Relaxed structures: MgBi2Te4

In MgBi2Te4, every Bi atom was replaced by Sc or Y. Each began in the structure of MgBi2Te4, and the atoms and the lattice relaxed within its symmetry.

MgBi2Te4 (R-3m), relaxed in BEEF-vdW (VASP):
{"group": "R-3m", "cell": {"a": 4.429, "c": 42.797}, "sites": [["Bi", "6c", 0, 0, 0.4216], ["Mg", "3a", 0, 0, 0], ["Te", "6c", 0, 0, 0.1289], ["Te", "6c", 0, 0, 0.2955]]}

MgBi2Te4 (R-3m), relaxed in r2SCAN+rVV10+SOC (our DFT code):
{"group": "R-3m", "cell": {"a": 4.357, "c": 41.416}, "sites": [["Bi", "6c", 0, 0, 0.4233], ["Mg", "3a", 0, 0, 0], ["Te", "6c", 0, 0, 0.1318], ["Te", "6c", 0, 0, 0.2947]]}

MgBi2Te4 (R-3m), relaxed in LDA (SIESTA):
{"group": "R-3m", "cell": {"a": 4.336, "c": 40.013}, "sites": [["Bi", "6c", 0, 0, 0.4247], ["Mg", "3a", 0, 0, 0], ["Te", "6c", 0, 0, 0.1346], ["Te", "6c", 0, 0, 0.2937]]}

MgSc2Te4 (R-3m), relaxed in HSE06+D3 (VASP):
{"group": "R-3m", "cell": {"a": 4.137, "c": 41.032}, "sites": [["Mg", "3a", 0, 0, 0], ["Sc", "6c", 0, 0, 0.4216], ["Te", "6c", 0, 0, 0.1249], ["Te", "6c", 0, 0, 0.2918]]}

MgSc2Te4 (R-3m), relaxed in rVV10 (our DFT code):
{"group": "R-3m", "cell": {"a": 4.191, "c": 40.99}, "sites": [["Mg", "3a", 0, 0, 0], ["Sc", "6c", 0, 0, 0.4232], ["Te", "6c", 0, 0, 0.127], ["Te", "6c", 0, 0, 0.2908]]}

MgSc2Te4 (R-3m), relaxed in BEEF-vdW (VASP):
{"group": "R-3m", "cell": {"a": 4.201, "c": 42.065}, "sites": [["Mg", "3a", 0, 0, 0], ["Sc", "6c", 0, 0, 0.4209], ["Te", "6c", 0, 0, 0.1236], ["Te", "6c", 0, 0, 0.2921]]}

MgSc2Te4 (R-3m), relaxed in r2SCAN+rVV10+SOC (our DFT code):
{"group": "R-3m", "cell": {"a": 4.147, "c": 40.822}, "sites": [["Mg", "3a", 0, 0, 0], ["Sc", "6c", 0, 0, 0.4223], ["Te", "6c", 0, 0, 0.126], ["Te", "6c", 0, 0, 0.2913]]}

MgY2Te4 (R-3m), relaxed in HSE06+D3 (VASP):
{"group": "R-3m", "cell": {"a": 4.308, "c": 41.992}, "sites": [["Mg", "3a", 0, 0, 0], ["Te", "6c", 0, 0, 0.1256], ["Te", "6c", 0, 0, 0.2943], ["Y", "6c", 0, 0, 0.4212]]}

MgY2Te4 (R-3m), relaxed in rVV10 (our DFT code):
{"group": "R-3m", "cell": {"a": 4.357, "c": 41.949}, "sites": [["Mg", "3a", 0, 0, 0], ["Te", "6c", 0, 0, 0.128], ["Te", "6c", 0, 0, 0.2933], ["Y", "6c", 0, 0, 0.4228]]}

MgY2Te4 (R-3m), relaxed in BEEF-vdW (VASP):
{"group": "R-3m", "cell": {"a": 4.367, "c": 43.344}, "sites": [["Mg", "3a", 0, 0, 0], ["Te", "6c", 0, 0, 0.1235], ["Te", "6c", 0, 0, 0.2946], ["Y", "6c", 0, 0, 0.4199]]}

MgY2Te4 (R-3m), relaxed in r2SCAN+rVV10+SOC (our DFT code):
{"group": "R-3m", "cell": {"a": 4.317, "c": 41.781}, "sites": [["Mg", "3a", 0, 0, 0], ["Te", "6c", 0, 0, 0.1269], ["Te", "6c", 0, 0, 0.2938], ["Y", "6c", 0, 0, 0.422]]}

MgY2Te4 (R-3m), relaxed in LDA (SIESTA):
{"group": "R-3m", "cell": {"a": 4.236, "c": 40.768}, "sites": [["Mg", "3a", 0, 0, 0], ["Te", "6c", 0, 0, 0.129], ["Te", "6c", 0, 0, 0.2928], ["Y", "6c", 0, 0, 0.423]]}

MgY2Te4 (R-3m), held on the lattice of MgBi2Te4, relaxed in HSE06+D3 (VASP):
{"group": "R-3m", "cell": {"a": 4.334, "c": 41.401}, "sites": [["Mg", "3a", 0, 0, 0], ["Te", "6c", 0, 0, 0.1262], ["Te", "6c", 0, 0, 0.2941], ["Y", "6c", 0, 0, 0.4217]]}

MgY2Te4 (R-3m), held on the lattice of MgBi2Te4, relaxed in rVV10 (our DFT code):
{"group": "R-3m", "cell": {"a": 4.435, "c": 41.443}, "sites": [["Mg", "3a", 0, 0, 0], ["Te", "6c", 0, 0, 0.1274], ["Te", "6c", 0, 0, 0.2933], ["Y", "6c", 0, 0, 0.4229]]}

MgY2Te4 (R-3m), held on the lattice of MgBi2Te4, relaxed in BEEF-vdW (VASP):
{"group": "R-3m", "cell": {"a": 4.429, "c": 42.806}, "sites": [["Mg", "3a", 0, 0, 0], ["Te", "6c", 0, 0, 0.1234], ["Te", "6c", 0, 0, 0.2945], ["Y", "6c", 0, 0, 0.4202]]}

MgY2Te4 (R-3m), held on the lattice of MgBi2Te4, relaxed in r2SCAN+rVV10+SOC (our DFT code):
{"group": "R-3m", "cell": {"a": 4.357, "c": 41.414}, "sites": [["Mg", "3a", 0, 0, 0], ["Te", "6c", 0, 0, 0.1267], ["Te", "6c", 0, 0, 0.2937], ["Y", "6c", 0, 0, 0.4221]]}
